Relaxed crystal structures

Ho2AlS (Cmcm), relaxed in r2SCAN+rVV10:
{"group": "Cmcm", "cell": {"a": 3.919, "b": 22.092, "c": 4.093}, "sites": [["Ho", "4c", 0, 0.0733, 0.25], ["Ho", "4c", 0, 0.316, 0.25], ["Al", "4c", 0, 0.4621, 0.25], ["S", "4c", 0, 0.1944, 0.25]]}

Ho2AlS (R-3m), relaxed in r2SCAN+rVV10:
{"group": "R-3m", "cell": {"a": 3.756, "c": 22.503}, "sites": [["Al", "3a", 0, 0, 0], ["S", "3b", 0, 0, 0.5], ["Ho", "6c", 0, 0, 0.2409]]}
